Relaxed surfaces of BNb4As3 (P63/mmc)

Miller indices refer to the conventional cell with roughly a = 3.4 Å, c = 25.6 Å. A slab's termination, or an adsorbate's site, needn't be the most stable one. Unless it was free, the lattice is the bulk crystal's, which may come from another functional.

A (10-10) slab (24 As, 8 B and 32 Nb atoms), relaxed in PBEsol with the first 32 atoms held:
64
Lattice="3.3694 0 0 0 25.7763 0 0 0 27.4246" pbc="T T F"
As 1.685 3 11.281
As 1.685 6.444 11.281
As 1.685 9.888 11.281
Nb 1.685 14.085 11.281
Nb 1.685 17.591 11.281
Nb 1.685 21.073 11.281
Nb 1.685 24.58 11.281
B 0 0 12.253
B 0 12.888 12.253
Nb 1.685 1.196 13.226
Nb 1.685 4.703 13.226
Nb 1.685 8.185 13.226
Nb 1.685 11.692 13.226
As 1.685 15.888 13.226
As 1.685 19.332 13.226
As 1.685 22.776 13.226
As 0 3 14.199
As 0 6.444 14.199
As 0 9.888 14.199
Nb 0 14.085 14.199
Nb 0 17.591 14.199
Nb 0 21.073 14.199
Nb 0 24.58 14.199
B 1.685 0 15.171
B 1.685 12.888 15.171
Nb 0 1.196 16.144
Nb 0 4.703 16.144
Nb 0 8.185 16.144
Nb 0 11.692 16.144
As 0 15.888 16.144
As 0 19.332 16.144
As 0 22.776 16.144
As 1.685 15.803 7.355
As 1.685 19.332 7.38
As 1.685 22.861 7.355
Nb 0 17.577 8.338
Nb 0 21.087 8.338
Nb 0 14.169 8.52
Nb 0 24.495 8.52
B 1.685 0.039 9.313
B 1.685 12.849 9.313
As 0 15.899 10.325
As 0 19.332 10.285
As 0 22.766 10.325
Nb 0 1.156 10.389
Nb 0 11.733 10.389
Nb 0 4.735 10.484
Nb 0 8.153 10.484
Nb 1.685 17.624 16.941
Nb 1.685 21.041 16.941
Nb 1.685 14.044 17.036
Nb 1.685 24.621 17.036
As 1.685 3.011 17.1
As 1.685 6.444 17.14
As 1.685 9.877 17.1
B 0 12.927 18.111
B 0 25.737 18.111
Nb 1.685 1.281 18.904
Nb 1.685 11.607 18.904
Nb 1.685 4.689 19.087
Nb 1.685 8.199 19.087
As 0 6.444 20.045
As 0 2.915 20.07
As 0 9.973 20.07

A (10-12) slab (24 As, 8 B and 32 Nb atoms), relaxed in PBEsol:
64
Lattice="3.3694 0 0 0 26.4287 0 0 0 25.7876" pbc="T T F"
As 1.685 15.354 7.462
Nb 1.685 24.076 7.686
Nb 0 3.4 7.932
As 1.685 1.483 8.057
Nb 0 13.536 8.291
As 1.685 18.629 8.27
As 1.685 5.147 8.627
B 0 25.065 8.633
B 1.685 12.091 8.714
Nb 0 7.026 8.8
As 1.685 21.894 8.806
Nb 0 16.761 8.898
Nb 0 10.735 9.44
As 1.685 8.759 9.619
Nb 0 20.04 9.614
Nb 1.685 25.963 9.865
Nb 1.685 2.973 10.3
Nb 0 23.432 10.323
As 0 14.736 10.488
Nb 1.685 12.758 10.965
As 0 1.149 11.05
Nb 1.685 6.508 11.084
As 0 17.998 11.198
B 0 11.346 11.539
B 1.685 24.418 11.505
As 0 4.531 11.641
As 0 21.316 11.848
Nb 1.685 16.14 11.852
Nb 1.685 9.928 12.104
As 0 7.94 12.503
Nb 1.685 19.471 12.525
Nb 0 25.445 12.63
Nb 1.685 22.902 13.158
Nb 0 2.447 13.263
As 1.685 13.978 13.284
Nb 0 11.99 13.684
As 1.685 0.602 13.94
Nb 0 5.778 13.936
As 1.685 17.387 14.146
B 1.685 10.572 14.248
B 0 23.929 14.283
As 1.685 3.92 14.59
Nb 0 15.41 14.704
As 1.685 20.769 14.738
Nb 0 9.16 14.823
As 1.685 7.182 15.3
Nb 0 18.945 15.488
Nb 1.685 24.915 15.464
Nb 0 22.384 15.922
Nb 1.685 1.878 16.174
As 0 13.159 16.168
Nb 1.685 11.183 16.348
Nb 1.685 5.157 16.889
As 0 0.024 16.981
Nb 1.685 14.892 16.988
B 0 9.828 17.073
As 0 16.771 17.16
B 1.685 23.282 17.154
As 0 3.289 17.518
Nb 1.685 8.382 17.497
As 0 20.436 17.731
Nb 1.685 18.518 17.856
Nb 0 24.271 18.102
As 0 6.565 18.326

A (10-11) slab (24 As, 8 B and 32 Nb atoms), relaxed in PBEsol with the first 27 atoms held:
64
Lattice="3.3694 0 0 1.6847 25.941 0 0 0 27.6248" pbc="T T F"
As 3.369 8.95 11.536
As 1.685 18.444 11.632
Nb 3.369 13.12 12.008
As 1.685 21.866 12.02
Nb 3.369 16.605 12.403
Nb 3.369 0.095 12.492
B 1.685 11.822 12.84
Nb 3.369 20.064 12.794
Nb 3.369 3.579 12.886
Nb 3.369 23.549 13.189
Nb 3.369 7.039 13.278
As 1.685 1.777 13.661
Nb 3.369 10.523 13.672
As 1.685 5.2 14.048
As 3.369 14.693 14.144
B 1.685 24.628 14.29
As 1.685 8.622 14.436
As 3.369 18.115 14.532
Nb 1.685 12.792 14.908
As 3.369 21.538 14.919
Nb 1.685 16.276 15.302
Nb 3.369 25.707 15.391
B 3.369 11.493 15.74
Nb 1.685 19.736 15.694
Nb 1.685 3.251 15.786
Nb 1.685 23.22 16.088
Nb 1.685 6.711 16.177
Nb 3.369 24.234 7.69
As 3.369 15.274 8.307
B 1.685 25.359 8.502
As 3.369 18.757 8.708
As 3.369 22.141 8.984
Nb 1.685 13.512 9.28
Nb 1.685 16.911 9.49
Nb 1.685 0.352 9.703
B 3.369 12.111 9.916
Nb 1.685 20.341 9.9
Nb 1.685 3.96 10.149
Nb 1.685 23.843 10.324
Nb 1.685 7.306 10.546
As 3.369 2.131 10.665
Nb 1.685 10.883 10.86
As 3.369 5.534 11.187
As 1.685 15.027 11.267
B 3.369 24.937 11.432
As 3.369 1.46 16.549
Nb 1.685 10.174 16.528
As 3.369 4.868 16.97
As 1.685 14.332 17.14
B 3.369 24.271 17.24
As 3.369 8.278 17.309
As 1.685 17.798 17.415
Nb 3.369 12.397 17.728
As 1.685 21.28 17.889
Nb 3.369 16.013 18.023
Nb 1.685 25.488 18.155
Nb 3.369 19.446 18.365
Nb 3.369 2.909 18.71
B 1.685 11.161 18.653
Nb 3.369 6.387 19.101
Nb 3.369 9.774 19.301
As 1.685 1.046 19.501
As 1.685 4.543 19.86
As 1.685 8.033 20.288

A (10-17) slab (30 As, 10 B and 40 Nb atoms), relaxed in PBEsol with the first 27 atoms held:
80
Lattice="3.3694 0 0 1.6847 32.8883 0 0 0 25.4334" pbc="T T F"
B 3.369 16.578 11.182
Nb 3.369 14.432 11.964
As 1.685 28.556 11.987
Nb 1.685 9.871 12.073
As 3.369 24.045 12.135
Nb 3.369 5.33 12.198
Nb 1.685 0.769 12.307
As 1.685 19.533 12.283
Nb 3.369 30.574 12.345
B 1.685 32.116 12.326
As 3.369 11.81 12.369
As 1.685 7.298 12.516
Nb 1.685 26.013 12.454
Nb 3.369 21.472 12.579
As 3.369 2.787 12.664
Nb 1.685 16.911 12.688
B 1.685 14.765 13.469
Nb 1.685 12.62 14.251
As 3.369 26.744 14.274
Nb 3.369 8.059 14.36
As 1.685 22.232 14.422
Nb 1.685 3.518 14.485
As 3.369 17.721 14.57
Nb 1.685 28.762 14.632
B 3.369 30.303 14.613
Nb 1.685 31.845 14.594
As 1.685 9.998 14.656
As 1.685 32.122 7.336
As 3.369 27.621 7.466
As 3.369 15.503 7.612
Nb 3.369 18.151 7.576
As 1.685 23.103 7.587
B 3.369 2.788 7.732
As 1.685 10.946 7.738
Nb 1.685 13.545 7.66
As 3.369 6.398 7.838
Nb 3.369 8.967 7.792
Nb 1.685 1.222 7.874
Nb 1.685 4.303 7.922
Nb 1.685 29.537 7.988
Nb 3.369 25.012 8.109
Nb 1.685 20.419 8.198
B 1.685 18.333 8.974
Nb 3.369 11.672 9.733
Nb 1.685 16.226 9.682
As 3.369 30.352 9.702
Nb 1.685 7.127 9.847
As 1.685 25.84 9.854
As 3.369 21.32 9.96
Nb 1.685 32.369 10.038
B 1.685 1.006 10.068
Nb 3.369 2.546 10.066
As 1.685 13.609 10.11
Nb 3.369 27.818 10.136
As 3.369 9.097 10.252
Nb 1.685 23.29 10.252
As 1.685 4.586 10.386
Nb 3.369 18.722 10.434
As 3.369 5.493 14.77
Nb 3.369 24.207 14.804
As 1.685 0.977 14.938
Nb 1.685 19.671 14.914
Nb 3.369 15.114 14.976
B 3.369 12.971 15.744
Nb 1.685 6.273 16.525
Nb 3.369 10.809 16.534
Nb 3.369 1.783 16.652
Nb 3.369 27.027 16.749
As 1.685 24.944 16.81
Nb 3.369 30.106 16.801
As 3.369 20.426 16.907
Nb 1.685 22.388 16.878
As 3.369 8.144 17.044
As 1.685 15.958 17.015
Nb 3.369 17.861 17.016
B 1.685 28.542 16.954
Nb 1.685 13.33 17.117
As 1.685 3.691 17.168
As 1.685 32.101 17.309
B 1.685 11.317 17.818

A (10-13) slab (24 As, 8 B and 32 Nb atoms), relaxed in PBEsol with the first 26 atoms held:
64
Lattice="3.3694 0 0 1.6847 27.2222 0 0 0 26.6336" pbc="T T F"
Nb 1.685 0.387 11.129
As 1.685 19.377 11.415
B 3.369 22.53 11.459
As 1.685 25.684 11.502
Nb 3.369 17.451 11.788
As 3.369 11.916 11.963
Nb 1.685 3.684 12.249
Nb 1.685 9.896 12.304
As 3.369 1.723 12.61
B 3.369 8.45 12.84
Nb 1.685 23.351 12.765
Nb 3.369 20.772 12.916
As 3.369 15.178 13.071
Nb 1.685 7.004 13.377
Nb 1.685 13.216 13.432
As 3.369 4.984 13.718
Nb 1.685 26.671 13.892
As 3.369 18.439 14.178
B 1.685 21.592 14.222
As 3.369 24.746 14.265
Nb 1.685 16.513 14.551
As 1.685 10.978 14.726
Nb 3.369 2.746 15.012
Nb 3.369 8.958 15.067
As 1.685 0.784 15.373
Nb 3.369 22.412 15.528
Nb 3.369 22.584 7.712
As 3.369 20.204 8.48
Nb 3.369 1.233 8.582
B 1.685 23.532 8.711
As 3.369 26.554 8.671
As 1.685 12.805 9.12
Nb 1.685 18.402 9.157
Nb 3.369 4.514 9.633
Nb 3.369 10.865 9.709
As 1.685 2.643 9.86
B 1.685 9.376 10.03
Nb 3.369 24.272 10.051
As 1.685 16.1 10.166
Nb 1.685 21.693 10.176
Nb 3.369 14.127 10.645
Nb 3.369 7.98 10.698
As 1.685 5.962 10.861
B 1.685 7.509 15.564
Nb 1.685 19.837 15.614
As 1.685 14.253 15.806
Nb 3.369 6.063 16.081
Nb 3.369 12.294 16.269
As 1.685 4.042 16.445
Nb 3.369 25.763 16.663
As 1.685 17.561 17.028
B 3.369 20.556 16.97
Nb 3.369 15.643 17.141
As 1.685 23.784 17.204
As 3.369 9.981 17.618
Nb 1.685 7.974 17.706
Nb 1.685 1.822 17.784
Nb 1.685 21.453 18.018
As 1.685 27.075 18.146
B 3.369 6.573 18.372
Nb 1.685 5.082 18.702
Nb 1.685 11.596 18.653
As 3.369 13.527 18.668
As 3.369 3.164 19.309

A (20-21) slab (48 As, 16 B and 64 Nb atoms), relaxed in PBEsol with the first 57 atoms held:
128
Lattice="3.3694 0 0 1.6847 51.6351 0 0 0 28.522" pbc="T T F"
Nb 1.685 24.266 11.766
As 3.369 41.378 11.76
As 1.685 28.455 12.003
As 3.369 44.817 11.955
B 3.369 12.538 12.076
As 3.369 48.255 12.149
As 1.685 31.894 12.197
Nb 1.685 0.81 12.386
As 1.685 35.333 12.392
Nb 1.685 4.311 12.585
Nb 1.685 39.522 12.629
Nb 1.685 7.787 12.781
B 3.369 25.405 12.804
Nb 1.685 43.024 12.827
Nb 1.685 11.288 12.98
Nb 1.685 46.5 13.024
As 1.685 15.478 13.217
Nb 1.685 50.001 13.222
As 1.685 18.917 13.411
As 3.369 2.555 13.459
B 3.369 38.273 13.533
As 1.685 22.355 13.606
As 3.369 5.994 13.654
As 3.369 9.433 13.849
Nb 1.685 26.545 13.843
Nb 1.685 30.046 14.041
Nb 3.369 13.622 14.086
Nb 1.685 33.522 14.238
Nb 3.369 17.124 14.284
B 3.369 51.14 14.261
Nb 1.685 37.023 14.436
Nb 3.369 20.6 14.481
Nb 3.369 24.101 14.679
As 1.685 41.213 14.673
As 3.369 28.291 14.916
As 1.685 44.652 14.868
B 1.685 12.373 14.989
As 3.369 31.729 15.111
As 1.685 48.09 15.063
Nb 3.369 0.645 15.3
As 3.369 35.168 15.305
Nb 3.369 4.146 15.498
Nb 3.369 39.358 15.543
Nb 3.369 7.622 15.695
B 1.685 25.24 15.718
Nb 3.369 42.859 15.741
Nb 3.369 11.123 15.893
Nb 3.369 46.335 15.937
As 3.369 15.313 16.13
Nb 3.369 49.836 16.136
As 3.369 18.752 16.325
As 1.685 2.391 16.373
B 1.685 38.108 16.446
As 3.369 22.19 16.519
As 1.685 5.829 16.567
As 1.685 9.268 16.762
Nb 3.369 26.38 16.756
As 1.685 15.744 7.345
As 1.685 19.255 7.567
As 1.685 22.778 7.745
Nb 1.685 50.377 7.694
Nb 3.369 14.064 8.437
Nb 3.369 17.453 8.431
B 3.369 51.545 8.44
Nb 3.369 20.952 8.623
As 1.685 41.463 8.806
Nb 3.369 24.335 9.009
As 1.685 44.967 9.015
As 1.685 48.36 9.104
B 1.685 12.713 9.154
Nb 3.369 0.911 9.587
Nb 3.369 4.547 9.821
B 1.685 25.61 9.872
Nb 3.369 39.753 9.872
Nb 3.369 43.168 9.895
Nb 3.369 7.872 10.019
Nb 3.369 11.523 10.142
Nb 3.369 46.614 10.119
As 3.369 15.676 10.339
Nb 3.369 50.134 10.346
As 1.685 2.745 10.445
As 3.369 19.093 10.462
B 1.685 38.395 10.595
As 3.369 22.501 10.712
As 1.685 6.158 10.793
As 1.685 9.611 10.821
Nb 3.369 26.664 11.008
Nb 1.685 13.815 11.218
Nb 3.369 30.233 11.305
Nb 1.685 17.324 11.374
B 1.685 51.289 11.39
Nb 3.369 33.645 11.498
Nb 1.685 20.745 11.565
Nb 3.369 37.223 11.608
Nb 1.685 13.422 16.915
Nb 1.685 17.001 17.024
Nb 3.369 29.9 16.957
Nb 3.369 33.321 17.148
Nb 1.685 20.412 17.217
B 1.685 50.949 17.227
Nb 3.369 36.829 17.305
Nb 1.685 23.982 17.513
As 3.369 41.02 17.685
As 1.685 28.144 17.81
As 3.369 44.496 17.763
B 3.369 12.249 17.928
As 3.369 47.997 18.041
Nb 1.685 0.576 18.08
As 1.685 31.553 18.06
As 1.685 34.968 18.183
Nb 1.685 3.974 18.432
Nb 1.685 39.118 18.381
Nb 1.685 42.748 18.473
Nb 1.685 7.466 18.63
B 3.369 25.036 18.65
Nb 1.685 46.193 18.622
Nb 1.685 10.89 18.654
As 3.369 2.158 19.331
B 3.369 37.931 19.371
As 3.369 5.668 19.487
Nb 1.685 26.311 19.513
As 3.369 9.186 19.714
Nb 1.685 29.693 19.899
Nb 1.685 33.192 20.092
Nb 1.685 36.579 20.087
As 3.369 27.868 20.777
As 3.369 31.391 20.955
As 3.369 34.901 21.18

A (20-23) slab (48 As, 16 B and 64 Nb atoms), relaxed in PBEsol with the first 55 atoms held:
128
Lattice="3.3694 0 0 1.6847 52.2906 0 0 0 28.1429" pbc="T T F"
Nb 3.369 3.009 11.734
Nb 3.369 49.32 11.705
As 1.685 21.315 11.883
Nb 3.369 16.041 11.974
B 1.685 11.241 12.145
As 1.685 34.347 12.123
As 3.369 40.425 12.168
Nb 3.369 6.441 12.317
As 1.685 1.166 12.408
Nb 3.369 19.473 12.557
Nb 1.685 25.452 12.585
As 3.369 43.821 12.745
Nb 1.685 38.484 12.825
Nb 3.369 9.898 12.904
B 1.685 50.337 12.864
As 1.685 4.562 12.984
Nb 3.369 22.93 13.144
Nb 1.685 28.91 13.172
As 3.369 47.216 13.321
Nb 1.685 41.942 13.412
As 1.685 7.957 13.561
As 3.369 14.036 13.606
B 3.369 37.142 13.584
As 3.369 27.067 13.846
Nb 1.685 32.342 13.755
Nb 1.685 45.374 13.995
Nb 3.369 51.353 14.024
As 3.369 17.431 14.183
Nb 1.685 12.095 14.263
B 1.685 23.947 14.303
Nb 1.685 35.799 14.342
As 3.369 30.463 14.423
Nb 1.685 2.52 14.611
Nb 1.685 48.831 14.582
As 3.369 20.827 14.76
Nb 1.685 15.552 14.851
B 3.369 10.752 15.022
As 3.369 33.859 14.999
As 1.685 39.937 15.045
Nb 1.685 5.953 15.194
As 3.369 0.678 15.285
Nb 1.685 18.984 15.433
Nb 3.369 24.964 15.462
As 1.685 43.332 15.621
Nb 3.369 37.996 15.702
B 3.369 49.848 15.741
Nb 1.685 9.41 15.781
As 3.369 4.073 15.861
Nb 1.685 22.442 16.02
Nb 3.369 28.421 16.049
As 1.685 46.728 16.198
Nb 3.369 41.453 16.289
As 3.369 7.469 16.438
As 1.685 13.547 16.483
B 1.685 36.653 16.46
Nb 3.369 23.916 7.693
As 3.369 14.949 7.798
As 3.369 18.394 8.404
B 1.685 24.996 8.564
Nb 1.685 13.149 8.689
As 3.369 21.754 8.869
Nb 1.685 3.43 9.089
Nb 1.685 16.509 9.08
Nb 1.685 49.857 9.098
As 1.685 40.841 9.238
B 3.369 11.73 9.258
As 3.369 1.57 9.472
Nb 1.685 6.855 9.62
Nb 1.685 19.906 9.687
Nb 3.369 25.863 9.815
As 1.685 44.304 9.849
B 3.369 50.916 9.981
As 3.369 5.034 10.112
Nb 1.685 10.446 10.112
Nb 3.369 39.022 10.113
Nb 1.685 23.382 10.3
As 1.685 47.69 10.272
Nb 3.369 29.442 10.46
Nb 3.369 42.414 10.516
As 3.369 8.482 10.591
B 1.685 37.593 10.676
As 1.685 14.532 10.759
As 1.685 27.586 10.874
Nb 3.369 32.759 11.042
Nb 3.369 45.827 11.115
Nb 1.685 51.842 11.203
As 1.685 17.902 11.302
Nb 3.369 12.598 11.433
B 3.369 24.414 11.466
As 1.685 30.954 11.585
Nb 3.369 36.314 11.554
Nb 3.369 31.811 16.624
As 1.685 26.588 16.713
Nb 1.685 50.897 16.863
Nb 3.369 44.934 16.968
Nb 3.369 11.58 17.053
As 1.685 16.945 17.053
B 3.369 23.425 17.227
Nb 3.369 35.279 17.171
As 1.685 29.948 17.329
Nb 3.369 48.369 17.381
Nb 3.369 2.074 17.49
Nb 3.369 15.125 17.547
As 1.685 20.409 17.711
As 1.685 33.33 17.837
B 1.685 10.304 17.93
As 3.369 39.34 18.01
Nb 3.369 5.484 18.09
Nb 3.369 18.552 18.076
Nb 1.685 24.587 18.21
As 1.685 0.213 18.325
Nb 3.369 8.873 18.494
Nb 1.685 37.413 18.501
B 1.685 49.306 18.592
As 3.369 42.885 18.678
As 1.685 3.594 18.758
Nb 1.685 41.045 18.776
Nb 1.685 27.901 18.958
As 3.369 46.477 19.192
As 1.685 7.056 19.369
B 3.369 36.126 19.358
Nb 1.685 44.597 19.422
Nb 1.685 31.348 19.533
Nb 3.369 50.342 19.497
As 3.369 25.999 19.644
Nb 1.685 34.705 19.915
As 3.369 29.469 20.196
As 3.369 32.918 20.815

A (0001) slab (12 As, 4 B and 16 Nb atoms), relaxed in PBEsol with the first 20 atoms held:
32
Lattice="3.3694 0 0 0 5.836 0 0 0 40.5563" pbc="T T F"
Nb 1.685 0.973 12.575
Nb 0 3.891 12.575
As 0 1.945 14.278
As 1.685 4.863 14.278
Nb 1.685 0.973 16.082
Nb 0 3.891 16.082
B 0 0 17.278
B 1.685 2.918 17.278
Nb 0 1.945 18.475
Nb 1.685 4.863 18.475
As 1.685 0.973 20.278
As 0 3.891 20.278
Nb 0 1.945 21.981
Nb 1.685 4.863 21.981
As 1.685 0.973 23.722
As 0 3.891 23.722
Nb 0 1.945 25.463
Nb 1.685 4.863 25.463
As 1.685 0.973 27.166
As 0 3.891 27.166
As 1.685 5.006 7.454
Nb 1.685 1.034 9.131
Nb 0 3.839 9.089
As 1.685 4.868 10.793
As 0 1.934 10.852
Nb 0 1.945 28.952
Nb 1.685 4.859 28.964
B 0 0.015 30.192
B 1.685 2.902 30.183
Nb 0 3.856 31.326
Nb 1.685 0.987 31.378
As 0 2.082 33.132

A (21-30) slab (60 As, 20 B and 80 Nb atoms), relaxed in PBEsol:
160
Lattice="8.9146 0 0 0 25.7763 0 0 0 26.1766" pbc="T T F"
As 1.728 19.332 7.076
As 1.901 15.702 7.218
As 1.901 22.962 7.218
Nb 3.797 14.181 8.105
Nb 3.308 17.63 8.117
Nb 3.308 21.034 8.117
Nb 3.797 24.484 8.105
B 5.655 12.932 8.314
As 7.675 19.332 8.344
B 5.655 25.732 8.314
As 7.677 15.857 8.37
As 7.677 22.807 8.37
As 0.883 6.444 8.51
As 0.664 2.775 8.627
As 0.664 10.113 8.627
Nb 7.583 1.054 8.655
Nb 7.916 4.693 8.749
Nb 7.916 8.195 8.749
Nb 7.583 11.834 8.655
Nb 0.67 17.581 8.9
Nb 0.67 21.083 8.9
Nb 0.704 14.2 9.031
Nb 0.704 24.465 9.031
B 2.561 12.913 9.27
B 2.561 25.751 9.27
As 6.314 6.444 9.594
As 4.544 19.332 9.629
As 4.521 15.959 9.695
As 4.521 22.706 9.695
Nb 4.485 1.116 9.76
As 6.357 2.923 9.784
Nb 4.514 4.701 9.812
Nb 4.514 8.188 9.812
As 6.357 9.965 9.784
Nb 4.485 11.772 9.76
Nb 6.414 14.175 10.03
Nb 6.512 17.606 9.956
Nb 6.512 21.058 9.956
Nb 6.414 24.49 10.03
B 8.293 12.961 10.379
B 8.293 25.704 10.379
Nb 1.198 4.66 10.526
Nb 1.198 8.228 10.526
Nb 1.266 1.153 10.691
Nb 1.266 11.736 10.691
As 1.283 15.921 10.796
As 1.257 19.332 10.763
As 1.283 22.744 10.796
As 3.125 2.966 10.99
As 3.08 6.444 10.97
As 3.125 9.922 10.99
Nb 3.2 14.142 11.176
Nb 3.188 17.634 11.157
Nb 3.188 21.031 11.157
Nb 3.2 24.522 11.176
B 5.112 12.939 11.485
B 5.112 25.726 11.485
Nb 6.97 4.698 11.619
Nb 6.97 8.19 11.619
Nb 7.014 1.162 11.785
Nb 7.014 11.726 11.785
As 7.036 15.935 11.864
As 7.023 19.332 11.852
As 7.036 22.729 11.864
As 8.888 6.444 12.014
As 8.882 3.005 12.087
As 8.882 9.883 12.087
Nb 0.014 14.105 12.214
Nb 0.014 24.56 12.214
Nb 0.027 17.621 12.279
Nb 0.027 21.043 12.279
B 1.909 0.002 12.555
B 1.909 12.887 12.555
Nb 3.795 4.714 12.815
Nb 3.795 8.174 12.815
Nb 3.802 1.206 12.892
Nb 3.802 11.682 12.892
As 3.83 15.908 12.996
As 3.828 19.332 13.037
As 3.83 22.756 12.996
As 5.723 6.444 13.14
As 5.721 3.02 13.181
As 5.721 9.868 13.181
Nb 5.75 14.094 13.285
Nb 5.75 24.571 13.285
Nb 5.756 17.602 13.362
Nb 5.756 21.062 13.362
B 7.642 -0.002 13.622
B 7.642 12.89 13.622
Nb 0.61 4.733 13.898
Nb 0.61 8.155 13.898
Nb 0.623 1.217 13.963
Nb 0.623 11.671 13.963
As 0.67 15.893 14.09
As 0.67 22.771 14.09
As 0.663 19.332 14.163
As 2.515 3.047 14.313
As 2.529 6.444 14.325
As 2.515 9.841 14.313
Nb 2.537 14.05 14.391
Nb 2.537 24.615 14.391
Nb 2.581 17.586 14.558
Nb 2.581 21.079 14.558
B 4.44 0.051 14.691
B 4.44 12.838 14.691
Nb 6.352 1.254 15.001
Nb 6.364 4.746 15.02
Nb 6.364 8.142 15.02
Nb 6.352 11.634 15.001
As 6.427 15.854 15.187
As 6.472 19.332 15.206
As 6.427 22.81 15.187
As 8.269 3.033 15.38
As 8.294 6.444 15.414
As 8.269 9.856 15.38
Nb 8.285 14.041 15.485
Nb 8.285 24.624 15.485
Nb 8.354 17.548 15.651
Nb 8.354 21.117 15.651
B 1.258 0.073 15.798
B 1.258 12.815 15.798
Nb 3.137 1.287 16.147
Nb 3.137 11.602 16.147
Nb 3.04 4.718 16.221
Nb 3.04 8.17 16.221
Nb 5.066 14.005 16.416
As 3.195 15.812 16.392
Nb 5.037 17.589 16.365
Nb 5.037 21.076 16.365
As 3.195 22.853 16.392
Nb 5.066 24.66 16.416
As 5.03 3.071 16.482
As 5.007 6.444 16.548
As 5.03 9.817 16.482
As 3.238 19.332 16.582
B 6.99 0.025 16.907
B 6.99 12.863 16.907
Nb 8.847 1.311 17.146
Nb 8.847 11.577 17.146
Nb 8.881 4.693 17.277
Nb 8.881 8.195 17.277
Nb 1.635 17.581 17.428
Nb 1.635 21.083 17.428
Nb 1.968 13.942 17.522
As 8.887 15.663 17.55
As 8.887 23.001 17.55
Nb 1.968 24.722 17.522
As 8.668 19.332 17.666
As 1.875 2.969 17.807
As 1.877 6.444 17.832
As 1.875 9.919 17.807
B 3.896 0.044 17.862
B 3.896 12.844 17.862
Nb 5.755 1.292 18.071
Nb 6.244 4.742 18.06
Nb 6.244 8.146 18.06
Nb 5.755 11.596 18.071
As 7.651 2.814 18.959
As 7.651 10.074 18.959
As 7.824 6.444 19.101

A (1 1 -2 16) slab (54 As, 18 B and 72 Nb atoms), relaxed in PBEsol:
144
Lattice="5.836 0 0 0 37.2962 0 0 0 26.4234" pbc="T T F"
B 5.661 8.637 7.613
Nb 4.826 6.718 7.96
As 4.939 12.241 8.231
As 0.811 31.1 8.251
As 4.9 17.051 8.394
As 0.961 35.736 8.428
Nb 3.978 9.616 8.457
As 0.969 3.217 8.607
B 2.981 7.624 8.597
Nb 3.934 14.516 8.621
Nb 1.934 33.249 8.649
As 4.859 21.843 8.658
Nb 1.933 0.768 8.806
Nb 3.879 19.363 8.797
Nb 1.999 5.591 9.022
Nb 3.935 24.224 9.071
Nb 1.035 8.473 9.449
As 1.939 11.001 9.416
As 1.884 15.809 9.527
As 3.848 29.563 9.455
As 3.966 34.475 9.599
As 4.015 1.981 9.687
Nb 1.038 13.376 9.672
As 1.822 20.635 9.674
B 5.827 25.067 9.705
Nb 4.81 27.028 9.672
Nb 4.757 31.982 9.716
B 0.096 6.433 9.82
Nb 0.996 18.206 9.835
Nb 4.846 36.865 9.854
Nb 4.93 4.404 10.096
Nb 0.871 23.028 10.127
As 0.994 28.381 10.531
Nb 3.979 7.258 10.706
Nb 1.836 25.877 10.679
Nb 1.882 30.825 10.73
As 4.923 9.75 10.753
Nb 3.939 12.174 10.752
B 2.966 5.229 10.946
As 4.921 14.584 10.886
Nb 3.907 17.003 10.879
B 2.857 23.853 10.927
As 0.915 33.231 10.916
Nb 1.935 35.652 10.931
As 0.942 0.747 11.046
As 4.897 19.391 11.029
Nb 2.009 3.195 11.152
Nb 3.825 21.832 11.159
Nb 1.024 6.066 11.826
Nb 4.799 24.691 11.815
As 1.995 8.543 11.936
Nb 1.052 10.947 11.924
As 3.825 27.167 11.93
Nb 4.824 29.57 11.902
B 0.048 4.016 12.064
As 2 13.366 12.056
Nb 1.047 15.799 12.068
B 5.78 22.645 12.09
As 3.822 31.999 12.102
Nb 4.795 34.439 12.087
As 2.004 18.191 12.16
As 3.847 36.843 12.187
Nb 4.836 2.004 12.318
Nb 1.002 20.639 12.319
Nb 3.922 4.855 12.94
Nb 1.921 23.496 12.928
As 4.918 7.322 13.138
Nb 3.942 9.729 13.139
As 0.922 25.963 13.088
Nb 1.865 28.387 13.063
B 2.917 2.824 13.207
As 4.927 12.143 13.212
B 2.917 21.463 13.216
As 0.906 30.791 13.212
Nb 3.942 14.558 13.285
As 4.918 16.965 13.285
As 0.922 35.62 13.335
Nb 1.865 33.196 13.361
Nb 1.921 0.791 13.496
Nb 3.922 19.432 13.484
Nb 1.002 3.648 14.104
Nb 4.836 22.283 14.106
As 3.847 24.739 14.237
B 5.78 1.642 14.333
As 2.004 6.096 14.263
Nb 4.795 27.144 14.336
As 3.822 29.584 14.321
Nb 1.047 8.487 14.355
As 2 10.921 14.368
B 0.048 20.271 14.36
Nb 1.052 13.34 14.499
As 1.995 15.744 14.488
Nb 4.824 32.013 14.521
As 3.825 34.416 14.493
Nb 1.024 18.22 14.597
Nb 4.799 36.892 14.608
Nb 3.825 2.455 15.264
Nb 2.009 21.092 15.271
As 4.897 4.896 15.395
As 0.942 23.539 15.377
B 2.857 0.434 15.497
Nb 3.907 7.284 15.544
As 4.921 9.702 15.538
B 2.966 19.058 15.477
Nb 1.935 25.931 15.492
As 0.915 28.352 15.508
Nb 3.939 12.113 15.672
As 4.923 14.536 15.67
Nb 3.979 17.029 15.717
Nb 1.882 30.758 15.694
Nb 1.836 35.706 15.744
As 0.994 33.202 15.892
Nb 0.871 1.259 16.296
Nb 4.93 19.882 16.327
Nb 0.996 6.081 16.589
B 0.096 17.854 16.603
Nb 4.846 24.718 16.57
As 1.822 3.652 16.749
As 4.015 22.306 16.737
Nb 4.757 29.6 16.707
B 5.827 36.516 16.718
Nb 1.038 10.911 16.751
As 3.966 27.108 16.824
Nb 4.81 34.555 16.752
As 1.884 8.478 16.896
As 1.939 13.285 17.008
Nb 1.035 15.813 16.975
As 3.848 32.02 16.968
Nb 3.935 0.063 17.352
Nb 1.999 18.696 17.401
Nb 3.879 4.924 17.626
Nb 1.933 23.519 17.618
As 4.859 2.443 17.766
Nb 3.934 9.771 17.802
B 2.981 16.663 17.826
As 0.969 21.07 17.817
Nb 1.934 28.334 17.774
As 4.9 7.236 18.03
Nb 3.978 14.671 17.966
As 0.961 25.847 17.996
As 4.939 12.046 18.193
As 0.811 30.483 18.173
Nb 4.826 17.568 18.463
B 5.661 15.65 18.81
